Relaxed structures from a DFT study of interstitial O in amorphous In-Ga-Zn oxide (In:Ga:Zn = 3:2:1)

They can include metastable forms and reference structures, such as a clean host or a free molecule. Learned potentials proposed many of the starting structures, and made any amorphous part.

A periodic cell (Ga24In36O103Zn12), relaxed in r2SCAN:
175
Lattice="13.0278 0 0 0 13.0278 0 0 0 13.0278" pbc="T T T"
Zn 0.761 8.634 0.009
O 7.597 5.933 0.119
Ga 2.775 5.642 0.153
In 3.683 0.85 0.317
O 8.927 0.966 0.326
O 7.042 2.885 0.334
O 8.544 10.19 0.257
In 6.271 11.086 0.261
O 9.792 7.941 0.638
O 4.478 6.138 0.707
O 3.962 3.042 0.821
In 12.805 5.112 0.883
Ga 10.383 9.794 0.86
O 11.013 11.522 1.027
O 5.762 12.962 1.149
Ga 2.806 10.672 1.178
In 10.511 2.319 1.349
In 7.673 8.268 1.254
O 1.119 9.96 1.335
O 1.796 4.823 1.409
Zn 7.524 4.471 1.515
O 0.53 12.711 1.74
In 7.429 1.244 1.814
O 3.529 8.76 1.859
O 11.658 3.883 1.979
Ga 2.694 3.297 2.136
O 9.265 5.591 2.142
O 6.542 10.229 2.189
O 3.193 0.859 2.349
O 1.072 2.474 2.365
O 8.699 2.889 2.433
O 12.394 6.603 2.37
In 12.659 10.966 2.446
Ga 4.941 6.118 2.52
In 10.444 7.329 2.62
O 11.152 9.446 2.632
O 3.847 11.184 2.622
O 5.933 7.697 2.782
Ga 4.967 9.487 2.846
Ga 1.432 0.763 2.872
O 6.155 4.788 2.869
O 11.267 1.387 3.058
O 8.466 12.896 3.148
O 8.606 8.341 3.153
In 4.878 12.985 3.213
Zn 2.692 7.908 3.438
O 6.2 1.629 3.537
O 3.483 6.161 3.605
In 12.537 2.992 3.679
O 3.515 3.298 3.782
In 9.174 4.357 3.834
Zn 7.584 11.26 3.826
Ga 10.153 0.193 3.869
O 11.349 11.809 4.145
O 1.035 10.938 4.245
In 5.571 3.468 4.431
In 12.782 6.379 4.408
In 7.248 7.51 4.462
O 1.163 7.887 4.532
O 4.069 9.26 4.468
Zn 2.943 11.061 4.455
O 0.717 0.944 4.595
O 0.684 4.519 4.562
O 11.041 4.213 4.675
O 5.921 11.814 4.679
O 11.018 7.638 4.769
In 10.653 9.774 4.799
Zn 7.76 1.381 4.947
In 2.677 4.763 5.023
O 3.575 12.889 5.019
O 7.646 3.583 5.183
O 8.657 6.111 5.235
O 8.835 10.678 5.193
O 9.605 1.044 5.406
O 5.71 6.346 5.473
In 12.886 12.162 5.536
In 1.091 9.256 6.015
In 2.188 1.136 6.09
O 6.854 8.807 6.133
O 4.42 3.998 6.199
O 12.279 10.247 6.221
Ga 5.202 12.856 6.171
O 6.4 1.197 6.301
In 4.812 9.523 6.364
Ga 11.422 4.32 6.451
Ga 7.955 4.867 6.534
O 12.264 5.99 6.632
O 2.397 6.08 6.629
In 10.145 6.991 6.629
O 2.794 10.277 6.651
O 6.392 6.041 6.768
Zn 10.547 1.389 7.02
O 12.061 2.717 6.996
Zn 4.278 5.941 7.15
O 10.105 9.046 7.14
O 1.832 2.891 7.174
O 9.829 4.825 7.249
In 8.315 10.24 7.163
O 1.045 12.709 7.165
O 3.839 0.746 7.413
O 5.171 11.363 7.369
Ga 0.908 6.331 7.678
Ga 6.774 7.745 7.778
O 4.821 7.862 7.821
O 0.495 8.19 7.769
Zn 7.189 1.931 7.863
In 3.838 2.953 7.949
Zn 11.765 9.512 8.021
O 7.475 4.014 8.084
O 8.487 7.007 8.052
In 3.103 11.835 8.1
O 11.228 12.953 8.154
O 9.063 1.77 8.289
Ga 0.304 3.088 8.316
O 7.92 11.896 8.425
O 7.098 9.324 8.731
O 0.633 4.892 8.886
O 4.325 4.939 8.909
O 5.641 2.295 9.038
In 0.019 12.715 9.136
In 9.329 3.768 9.188
In 9.484 12.926 9.337
O 2.416 7.142 9.351
Ga 3.96 8.233 9.429
O 12.411 10.576 9.424
In 6.096 11.094 9.371
O 11.334 3.69 9.574
O 4.017 10.009 9.61
In 6.261 4.306 9.748
O 1.909 12.13 9.718
O 0.245 1.859 9.763
O 3.112 2.298 9.832
Zn 0.871 8.366 9.787
Ga 8.647 7.036 9.898
O 12.217 7.467 10.105
O 4.597 12.456 10.056
Ga 4.593 1.239 10.155
O 6.923 6.413 10.162
Ga 3.369 5.773 10.252
In 12.115 5.442 10.465
O 9.734 5.696 10.547
O 7.879 3.216 10.63
O 9.235 8.517 10.822
O 9.787 11.46 10.92
O 9.905 1.217 10.957
O 4.45 7.211 10.955
In 3.013 11.126 11.15
In 11.618 2.455 11.248
In 1.688 2.93 11.158
Ga 12.688 10.511 11.228
O 1.345 9.631 11.26
O 6.896 10.937 11.309
Ga 8.572 10.144 11.388
O 2.63 4.785 11.549
O 5.423 4.718 11.621
Zn 10.995 7.931 11.591
O 12.691 12.314 11.586
O 5.018 1.591 11.897
O 13.005 3.984 11.861
Ga 6.253 6.449 11.925
Ga 8.536 2.359 12.081
O 11.614 6.181 12.518
O 11.891 9.399 12.515
In 10.472 12.717 12.475
O 1.776 1.536 12.63
O 9.973 3.488 12.597
Ga 5.36 3.25 12.695
O 2.11 7.319 12.777
O 6.239 8.175 12.755
O 4.224 10.292 12.801
In 9.628 5.595 12.855
In 4.106 8.176 12.928
Ga 0.531 0.233 12.99
O 11.887 1.285 12.996
O 2.471 12.119 12.958

A periodic cell (Ga24In36O103Zn12), relaxed in HSE06:
175
Lattice="13.0278 0 0 0 13.0278 0 0 0 13.0278" pbc="T T T"
Ga 2.768 5.653 0.135
O 7.612 5.765 0.055
In 6.195 11.142 0.222
In 3.631 0.872 0.317
O 7.016 2.831 0.333
O 8.608 10.223 0.251
O 8.935 0.975 0.354
O 4.463 6.123 0.721
O 9.761 7.949 0.661
O 3.927 3.049 0.797
Ga 10.421 9.789 0.839
In 12.785 5.146 0.875
O 11.067 11.514 1
Ga 2.821 10.673 1.156
O 5.774 12.981 1.163
In 10.498 2.334 1.347
In 7.673 8.424 1.289
O 1.131 9.981 1.314
O 1.768 4.843 1.379
Zn 7.509 4.44 1.515
O 0.548 12.724 1.732
In 7.437 1.239 1.834
O 3.529 8.76 1.85
O 11.662 3.89 1.94
O 6.487 10.182 2.044
Ga 2.68 3.336 2.119
O 9.255 5.606 2.163
O 3.196 0.855 2.347
O 1.081 2.491 2.386
O 8.692 2.9 2.439
O 12.353 6.607 2.379
In 12.678 10.976 2.427
Ga 4.944 6.128 2.527
In 10.409 7.345 2.623
O 11.169 9.462 2.631
O 3.859 11.188 2.6
O 5.926 7.701 2.818
Ga 4.964 9.487 2.824
Ga 1.438 0.779 2.871
O 6.141 4.785 2.867
O 11.287 1.429 3.052
O 8.597 8.379 3.183
O 8.515 12.926 3.173
In 4.88 12.99 3.199
Zn 2.703 7.916 3.445
O 6.198 1.631 3.551
In 12.531 3.049 3.644
O 3.477 6.166 3.6
O 3.513 3.338 3.751
In 9.158 4.378 3.834
Ga 10.199 0.244 3.891
Zn 7.676 11.419 4.059
O 11.366 11.831 4.147
O 1.048 10.918 4.224
In 5.552 3.477 4.411
In 12.77 6.413 4.398
Zn 2.955 11.064 4.433
O 0.672 4.554 4.543
In 7.246 7.52 4.468
O 1.172 7.885 4.547
O 4.086 9.288 4.463
O 0.754 0.906 4.597
O 11.018 4.202 4.665
O 5.92 11.816 4.658
O 10.997 7.654 4.767
In 10.685 9.782 4.779
Zn 7.781 1.463 4.979
In 2.667 4.775 5.003
O 3.596 12.886 5.016
O 7.63 3.603 5.177
O 8.644 6.119 5.242
O 8.908 10.672 5.308
O 9.629 1.082 5.416
O 5.725 6.343 5.481
In 12.922 12.132 5.513
In 1.109 9.246 6.026
In 2.188 1.105 6.102
O 6.857 8.811 6.135
O 4.399 3.977 6.183
O 12.294 10.225 6.201
Ga 5.205 12.852 6.168
O 6.439 1.146 6.325
Ga 11.404 4.327 6.436
In 4.819 9.521 6.361
Ga 7.945 4.875 6.543
O 2.38 6.047 6.63
O 12.241 5.999 6.6
In 10.128 6.99 6.622
O 2.799 10.266 6.656
O 6.373 6.035 6.752
O 12.049 2.741 7.002
Zn 10.55 1.396 7.054
O 1.833 2.854 7.175
O 9.819 4.833 7.244
Zn 4.259 5.93 7.158
O 10.136 8.997 7.217
O 1.033 12.69 7.156
In 8.374 10.182 7.254
O 3.836 0.732 7.408
O 5.174 11.354 7.359
Ga 0.875 6.31 7.647
Ga 6.759 7.736 7.757
O 4.816 7.862 7.81
O 0.516 8.172 7.768
Zn 7.175 1.92 7.893
In 3.826 2.95 7.947
O 8.462 7.003 8.046
Zn 11.818 9.481 8.028
O 7.473 4.009 8.087
In 3.12 11.819 8.095
O 11.229 12.979 8.201
O 9.05 1.758 8.313
Ga 0.306 3.078 8.303
O 7.951 11.846 8.476
O 7.074 9.302 8.737
O 0.583 4.887 8.851
O 4.33 4.925 8.908
O 5.616 2.295 9.043
In 0.028 12.712 9.134
In 9.309 3.761 9.192
O 2.456 7.136 9.363
Ga 3.988 8.228 9.439
O 12.395 10.599 9.423
In 6.1 11.083 9.373
In 9.49 12.928 9.359
O 11.293 3.678 9.596
O 4.027 10.004 9.612
O 1.918 12.117 9.693
O 0.235 1.867 9.757
O 3.095 2.299 9.828
In 6.26 4.293 9.75
Zn 0.907 8.309 9.811
Ga 8.633 7.036 9.892
O 4.608 12.45 10.039
O 12.243 7.436 10.105
Ga 4.568 1.231 10.15
O 6.931 6.376 10.174
Ga 3.407 5.77 10.266
In 12.086 5.424 10.455
O 9.743 5.718 10.534
O 7.869 3.204 10.631
O 9.225 8.524 10.809
O 9.779 11.477 10.937
O 9.884 1.216 10.982
O 4.48 7.208 10.959
In 3.003 11.118 11.133
In 11.6 2.451 11.249
In 1.67 2.934 11.151
O 1.336 9.64 11.241
Ga 12.682 10.519 11.217
O 6.889 10.914 11.32
Ga 8.581 10.151 11.402
O 2.608 4.794 11.535
O 5.394 4.69 11.61
Zn 10.992 7.926 11.551
O 12.7 12.316 11.582
O 12.986 3.983 11.838
O 4.97 1.57 11.898
Ga 6.286 6.394 11.94
Ga 8.528 2.363 12.092
O 11.594 6.181 12.515
O 11.889 9.385 12.489
In 10.446 12.719 12.495
O 1.74 1.534 12.614
O 9.96 3.488 12.604
Ga 5.347 3.223 12.688
O 2.142 7.339 12.762
O 6.28 8.087 12.793
O 4.212 10.26 12.766
In 9.627 5.596 12.859
In 4.154 8.154 12.938
O 2.515 12.119 12.939
Ga 0.488 0.249 12.99
O 11.859 1.285 12.991
Zn 0.792 8.657 13.013

A periodic cell (Ga24In36O103Zn12, charge -1, net moment 1 μB), relaxed in r2SCAN:
175
Lattice="13.0278 0 0 0 13.0278 0 0 0 13.0278" pbc="T T T"
Ga 2.749 5.637 0.088
O 7.69 5.701 0.168
O 8.676 10.116 0.233
In 6.134 11.111 0.179
In 3.639 0.869 0.315
O 7.075 2.806 0.36
O 8.985 0.958 0.464
O 4.453 6.116 0.668
O 9.686 7.733 0.66
Ga 10.476 9.609 0.732
O 3.902 3.048 0.83
In 12.746 5.126 0.843
O 11.144 11.356 0.83
Ga 2.797 10.625 1.114
O 1.119 9.912 1.238
O 5.805 12.942 1.174
In 7.689 8.394 1.315
In 10.501 2.333 1.385
O 1.761 4.882 1.379
Zn 7.677 4.463 1.694
O 0.536 12.694 1.684
O 3.542 8.649 1.799
In 7.46 1.219 1.886
O 6.433 10.087 1.947
O 11.599 3.93 1.99
Ga 2.61 3.359 2.118
O 3.183 0.778 2.333
O 1.024 2.464 2.261
In 12.659 10.924 2.343
O 12.323 6.567 2.353
O 8.699 2.873 2.528
Ga 4.95 6.089 2.472
O 11.232 9.268 2.458
O 3.834 11.108 2.575
O 6.003 4.631 2.711
O 8.95 5.627 2.725
In 10.346 7.182 2.658
Ga 1.412 0.768 2.819
Ga 4.955 9.396 2.782
O 6.015 7.598 2.861
O 11.331 1.427 3.082
In 4.866 12.887 3.182
O 8.68 8.532 3.252
Zn 2.711 7.818 3.42
O 6.132 1.547 3.529
O 8.512 0.054 3.578
In 12.557 3.045 3.668
O 3.572 6.104 3.662
O 3.378 3.21 3.783
O 11.293 11.684 3.82
Ga 10.294 0.363 4.131
In 9.228 4.123 4.171
O 1 10.927 4.195
In 5.425 3.391 4.285
O 0.757 4.54 4.427
In 12.729 6.36 4.402
O 4.061 9.187 4.392
Zn 2.902 11.051 4.398
Zn 7.717 11.525 4.448
O 0.742 0.926 4.538
In 7.375 7.461 4.468
O 1.151 7.848 4.454
In 10.602 9.746 4.524
O 11.197 4.454 4.718
O 5.87 11.697 4.725
O 10.944 7.638 4.819
Zn 7.734 1.522 4.942
O 3.6 12.872 4.99
In 2.669 4.723 5.067
O 7.346 3.68 5.183
O 9.578 2.061 5.276
O 8.622 6.071 5.417
O 9.016 10.674 5.489
In 12.756 12.151 5.462
O 10.954 0.068 5.839
In 1.043 9.297 5.86
In 2.163 1.1 6.041
O 6.864 8.902 6.007
O 4.458 3.961 6.15
O 12.165 10.176 6.095
In 4.854 9.664 6.217
Ga 5.167 12.88 6.192
O 6.523 1.049 6.339
O 6.116 6.316 6.294
Ga 11.573 4.421 6.523
Ga 7.456 5.048 6.479
O 2.788 10.326 6.478
O 2.486 6.08 6.62
O 12.486 6.055 6.618
In 10.107 6.968 6.714
Zn 10.527 1.471 7.012
O 12.13 2.777 7.014
O 1.895 2.892 7.102
Zn 4.356 5.96 7.071
O 1.024 12.66 7.121
O 3.831 0.756 7.378
O 10.064 4.965 7.394
In 8.483 10.124 7.404
O 5.127 11.401 7.393
Ga 6.623 7.779 7.548
O 10.125 8.836 7.611
Ga 1.032 6.418 7.699
O 4.725 7.986 7.707
O 0.625 8.321 7.703
Zn 7.2 2.028 7.817
In 3.877 2.947 7.923
Zn 11.885 9.479 7.948
O 7.423 4.113 8.03
O 8.213 6.931 7.982
In 3.011 11.792 7.999
O 9.063 1.866 8.266
Ga 0.41 3.085 8.281
O 11.229 0.28 8.499
O 7.954 11.847 8.522
O 7.007 9.27 8.698
O 0.74 4.869 8.87
O 4.37 4.961 8.862
O 5.682 2.292 9.044
In 9.339 3.933 9.12
In 0.05 12.769 9.147
O 2.367 7.121 9.244
Ga 3.898 8.279 9.327
O 12.431 10.624 9.367
In 6.067 11.079 9.356
In 9.416 13.025 9.409
O 3.91 10.061 9.521
O 11.304 3.728 9.671
Zn 0.914 8.479 9.708
O 1.965 12.244 9.679
O 0.31 1.931 9.766
O 3.165 2.31 9.812
In 6.261 4.315 9.789
Ga 8.467 7.141 9.796
O 12.345 7.403 9.91
Ga 4.627 1.24 10.176
Ga 3.367 5.803 10.176
O 4.676 12.458 10.173
O 6.898 6.35 10.312
In 12.297 5.408 10.425
O 9.711 5.882 10.403
O 7.945 3.339 10.625
O 9.197 8.567 10.717
O 4.38 7.278 10.839
O 9.785 11.501 10.928
O 9.778 1.265 11.063
In 1.715 2.93 11.131
In 2.997 11.171 11.104
Zn 11.001 7.907 11.188
O 1.323 9.681 11.207
Ga 12.644 10.538 11.185
In 11.59 2.457 11.253
O 6.888 10.876 11.309
Ga 8.596 10.17 11.395
O 2.629 4.803 11.473
O 12.712 12.337 11.531
O 5.404 4.667 11.678
O 5.007 1.603 11.933
O 0.007 3.959 11.9
Ga 8.529 2.423 12.11
Ga 6.331 6.295 12.086
O 11.859 9.257 12.334
O 11.654 6.212 12.379
In 10.434 12.713 12.522
O 1.763 1.514 12.58
O 9.973 3.54 12.633
In 9.628 5.678 12.557
O 2.103 7.307 12.678
O 4.18 10.235 12.718
Ga 5.382 3.23 12.794
O 6.27 8.02 12.808
In 4.129 8.13 12.834
Zn 0.737 8.592 12.931
O 2.504 12.108 12.94
Ga 0.501 0.241 12.959
O 11.861 1.281 12.985

A periodic cell (Ga24In36O103Zn12, charge -1, net moment 1 μB), relaxed in HSE06:
175
Lattice="13.0278 0 0 0 13.0278 0 0 0 13.0278" pbc="T T T"
Ga 2.757 5.617 0.077
O 7.72 5.632 0.124
O 8.716 10.109 0.241
In 6.094 11.127 0.171
In 3.605 0.868 0.31
O 7.054 2.76 0.301
O 8.996 0.956 0.509
O 4.448 6.094 0.684
O 9.684 7.719 0.654
Ga 10.51 9.596 0.719
O 3.891 3.035 0.809
O 11.186 11.343 0.818
In 12.748 5.12 0.852
Ga 2.827 10.607 1.101
O 1.149 9.899 1.236
O 5.814 12.941 1.176
In 7.711 8.429 1.305
In 10.457 2.361 1.389
O 1.753 4.86 1.352
Zn 7.652 4.501 1.696
O 0.54 12.689 1.692
O 3.563 8.646 1.803
In 7.434 1.26 1.851
O 6.424 10.082 1.911
O 11.603 3.918 1.978
Ga 2.601 3.347 2.099
O 3.182 0.783 2.329
O 1.018 2.451 2.282
In 12.703 10.889 2.34
O 12.313 6.538 2.379
O 11.255 9.248 2.444
O 8.657 2.93 2.504
Ga 4.937 6.11 2.487
In 10.36 7.199 2.64
O 3.841 11.111 2.565
O 5.991 4.655 2.726
O 8.906 5.71 2.741
Ga 1.417 0.759 2.835
Ga 4.963 9.399 2.785
O 6.014 7.61 2.883
O 11.218 1.496 3.122
O 8.692 8.566 3.237
In 4.862 12.893 3.166
Zn 2.709 7.843 3.445
O 6.126 1.56 3.5
O 8.53 0.071 3.605
In 12.546 3.056 3.659
O 3.389 3.247 3.748
O 3.562 6.129 3.674
O 11.319 11.611 3.787
Ga 10.35 0.169 3.997
In 9.207 4.205 4.133
O 0.984 10.958 4.225
In 5.417 3.397 4.273
O 0.751 4.541 4.426
In 12.739 6.369 4.414
In 7.407 7.479 4.439
O 4.058 9.225 4.394
Zn 2.896 11.065 4.396
O 0.746 0.918 4.545
O 1.129 7.885 4.462
In 10.603 9.712 4.521
Zn 7.723 11.508 4.456
O 11.185 4.442 4.712
O 5.886 11.742 4.686
O 10.925 7.629 4.824
Zn 7.704 1.476 4.878
In 2.666 4.725 5.047
O 3.607 12.88 4.981
O 7.327 3.703 5.169
O 8.596 6.084 5.433
O 9.362 2.383 5.464
O 9.025 10.653 5.488
In 12.686 12.197 5.504
O 10.939 0.278 5.72
In 1.021 9.341 5.858
O 6.835 8.878 5.971
In 2.153 1.06 6.058
O 4.439 3.936 6.132
O 12.141 10.208 6.094
In 4.824 9.627 6.24
Ga 5.175 12.869 6.178
O 6.545 1.025 6.334
O 6.095 6.297 6.337
Ga 11.566 4.44 6.514
Ga 7.428 5.043 6.478
O 2.779 10.325 6.494
O 2.475 6.055 6.614
O 12.495 6.058 6.597
In 10.082 6.974 6.723
O 12.149 2.826 7.055
O 1.913 2.854 7.104
Zn 4.335 5.95 7.087
O 1.005 12.65 7.129
Zn 10.654 1.484 7.158
O 3.836 0.731 7.37
O 10.087 4.998 7.421
In 8.494 10.13 7.412
O 5.137 11.381 7.367
Ga 6.621 7.776 7.524
O 10.122 8.842 7.595
Ga 1.026 6.427 7.689
O 4.722 7.987 7.714
O 0.62 8.324 7.677
Zn 7.226 1.996 7.823
In 3.885 2.932 7.911
Zn 11.878 9.491 7.942
O 7.44 4.103 8.023
O 8.211 6.955 7.99
In 3.036 11.782 8.001
O 9.072 1.832 8.331
Ga 0.456 3.093 8.285
O 11.257 0.149 8.55
O 7.981 11.824 8.554
O 6.993 9.286 8.652
O 0.74 4.877 8.863
O 4.364 4.945 8.866
O 5.681 2.292 9.036
In 9.342 3.912 9.099
O 2.372 7.13 9.238
In 0.075 12.739 9.187
Ga 3.902 8.276 9.337
In 6.083 11.076 9.349
O 12.492 10.548 9.399
In 9.436 13.018 9.439
O 3.921 10.056 9.523
O 11.27 3.75 9.73
Zn 0.899 8.511 9.684
O 1.99 12.223 9.672
O 0.304 1.941 9.764
O 3.158 2.296 9.795
In 6.265 4.317 9.77
Ga 8.456 7.158 9.802
O 12.377 7.376 9.921
O 4.695 12.449 10.139
Ga 4.62 1.228 10.153
Ga 3.359 5.804 10.17
O 6.899 6.345 10.309
In 12.326 5.397 10.44
O 9.733 5.959 10.427
O 7.958 3.385 10.615
O 9.182 8.608 10.688
O 4.375 7.27 10.84
O 9.774 11.525 10.972
O 9.765 1.269 11.098
In 1.718 2.909 11.127
Zn 10.987 7.899 11.133
In 3.006 11.153 11.101
O 1.346 9.677 11.228
Ga 12.664 10.526 11.219
In 11.582 2.464 11.277
O 6.879 10.865 11.325
Ga 8.595 10.186 11.412
O 2.631 4.788 11.46
O 12.741 12.323 11.541
O 5.411 4.65 11.665
O 4.958 1.578 11.918
O 0.02 3.939 11.896
Ga 8.529 2.447 12.088
Ga 6.357 6.259 12.084
O 11.862 9.226 12.323
O 11.677 6.182 12.397
In 9.651 5.681 12.54
O 1.738 1.494 12.575
O 9.969 3.543 12.639
In 10.411 12.713 12.564
O 2.133 7.293 12.691
O 4.191 10.196 12.705
Ga 5.362 3.202 12.757
O 6.289 7.963 12.836
In 4.154 8.099 12.847
Zn 0.766 8.58 12.92
O 2.563 12.09 12.935
Ga 0.458 0.253 12.978
O 11.835 1.274 12.995

A periodic cell (Ga24In36O103Zn12, charge -1, net moment 1 μB), relaxed in HSE06:
175
Lattice="13.0278 0 0 0 13.0278 0 0 0 13.0278" pbc="T T T"
Ga 2.765 5.612 0.072
O 7.767 5.592 0.135
O 8.745 10.102 0.236
In 6.049 11.15 0.16
In 3.613 0.849 0.315
O 7.065 2.729 0.281
O 9.027 0.948 0.565
O 4.459 6.09 0.674
O 9.68 7.699 0.669
Ga 10.537 9.57 0.687
O 3.905 3.02 0.812
O 11.234 11.311 0.779
In 12.773 5.096 0.897
Ga 2.817 10.574 1.088
O 1.137 9.869 1.209
O 5.79 12.959 1.168
In 7.719 8.462 1.299
In 10.461 2.369 1.403
O 1.778 4.856 1.364
Zn 7.653 4.532 1.729
O 0.54 12.679 1.692
O 3.569 8.639 1.781
In 7.438 1.269 1.856
O 6.415 10.093 1.885
O 11.585 3.93 2.02
Ga 2.606 3.323 2.093
O 3.171 0.794 2.334
O 1.004 2.457 2.282
In 12.71 10.871 2.334
O 12.305 6.522 2.416
O 11.27 9.234 2.424
O 8.655 2.971 2.511
Ga 4.937 6.117 2.48
O 3.835 11.108 2.543
O 5.977 4.653 2.725
In 10.367 7.208 2.652
Ga 1.404 0.76 2.831
Ga 4.968 9.391 2.77
O 8.809 5.804 2.855
O 6.031 7.612 2.859
O 11.213 1.493 3.135
O 8.717 8.628 3.235
In 4.854 12.888 3.16
Zn 2.704 7.845 3.43
O 6.124 1.553 3.495
O 8.521 0.068 3.616
In 12.542 3.047 3.686
O 3.377 3.244 3.747
O 3.564 6.135 3.67
O 11.303 11.599 3.769
Ga 10.342 0.159 3.994
In 9.201 4.214 4.161
O 0.984 10.959 4.207
In 5.402 3.387 4.265
In 12.731 6.373 4.444
In 7.477 7.418 4.369
O 4.053 9.224 4.37
Zn 2.899 11.059 4.381
O 0.736 0.923 4.544
O 0.737 4.537 4.454
O 1.129 7.881 4.454
In 10.573 9.711 4.506
Zn 7.717 11.503 4.486
O 11.176 4.442 4.739
O 5.873 11.724 4.68
O 10.898 7.628 4.839
Zn 7.702 1.474 4.882
In 2.663 4.731 5.039
O 3.602 12.88 4.972
O 7.31 3.686 5.16
O 9.357 2.381 5.48
O 8.59 6.055 5.49
O 9.026 10.665 5.523
In 12.684 12.186 5.489
O 10.938 0.264 5.715
In 1.029 9.342 5.844
O 6.838 8.823 5.905
In 2.147 1.051 6.059
O 4.426 3.917 6.126
O 12.141 10.2 6.072
In 4.856 9.631 6.201
Ga 5.162 12.862 6.171
O 6.543 1.004 6.329
O 6.068 6.258 6.364
Ga 11.569 4.447 6.537
Ga 7.39 5.011 6.479
O 2.791 10.328 6.463
O 2.454 6.042 6.618
O 12.484 6.071 6.618
In 10.068 6.971 6.756
O 1.905 2.841 7.108
O 12.132 2.83 7.088
Zn 4.307 5.954 7.096
O 0.995 12.639 7.12
Zn 10.66 1.462 7.152
O 3.833 0.723 7.367
In 8.517 10.126 7.448
O 5.137 11.376 7.355
O 10.098 4.998 7.461
Ga 6.617 7.762 7.472
O 10.139 8.837 7.622
Ga 1.02 6.433 7.712
O 4.709 7.993 7.678
O 0.635 8.341 7.669
Zn 7.201 1.969 7.825
In 3.881 2.927 7.909
Zn 11.898 9.501 7.922
O 7.434 4.07 8.016
O 8.2 6.965 8.009
In 3.033 11.761 7.99
O 9.057 1.801 8.321
Ga 0.464 3.091 8.294
O 11.252 0.157 8.562
O 6.952 9.293 8.595
O 7.991 11.814 8.59
O 0.738 4.87 8.878
O 4.364 4.938 8.869
O 5.679 2.288 9.046
In 9.346 3.833 9.052
O 2.37 7.125 9.223
In 0.072 12.739 9.19
Ga 3.902 8.277 9.303
In 6.076 11.075 9.339
O 12.48 10.556 9.396
O 3.896 10.056 9.503
In 9.438 13.025 9.466
Zn 0.917 8.533 9.672
O 1.99 12.227 9.658
O 0.286 1.944 9.772
O 3.148 2.282 9.784
O 11.229 3.805 9.801
In 6.269 4.327 9.765
Ga 8.425 7.209 9.815
O 12.425 7.367 9.9
Ga 4.61 1.217 10.146
O 4.686 12.438 10.134
Ga 3.359 5.809 10.167
O 6.917 6.332 10.338
In 12.362 5.41 10.493
O 9.807 6.171 10.512
O 7.989 3.446 10.61
O 9.14 8.73 10.582
O 4.378 7.28 10.808
Zn 10.938 7.941 10.964
O 9.784 11.567 11.001
O 9.747 1.301 11.119
In 1.727 2.896 11.13
In 2.989 11.149 11.092
O 1.333 9.681 11.224
Ga 12.646 10.527 11.22
In 11.586 2.475 11.298
O 6.864 10.898 11.331
Ga 8.585 10.243 11.418
O 2.65 4.778 11.457
O 12.755 12.325 11.53
O 5.433 4.637 11.674
O 4.949 1.567 11.909
O 0.047 3.913 11.913
Ga 8.54 2.499 12.085
Ga 6.397 6.224 12.116
O 11.829 9.186 12.261
O 11.756 6.164 12.454
O 1.75 1.483 12.58
In 9.711 5.725 12.567
In 10.417 12.726 12.601
O 9.985 3.564 12.664
O 2.145 7.285 12.673
O 4.183 10.182 12.682
Ga 5.367 3.181 12.751
O 6.311 7.941 12.833
In 4.173 8.085 12.82
Zn 0.745 8.546 12.885
O 2.56 12.076 12.935
Ga 0.469 0.24 12.975
O 11.846 1.272 13.005
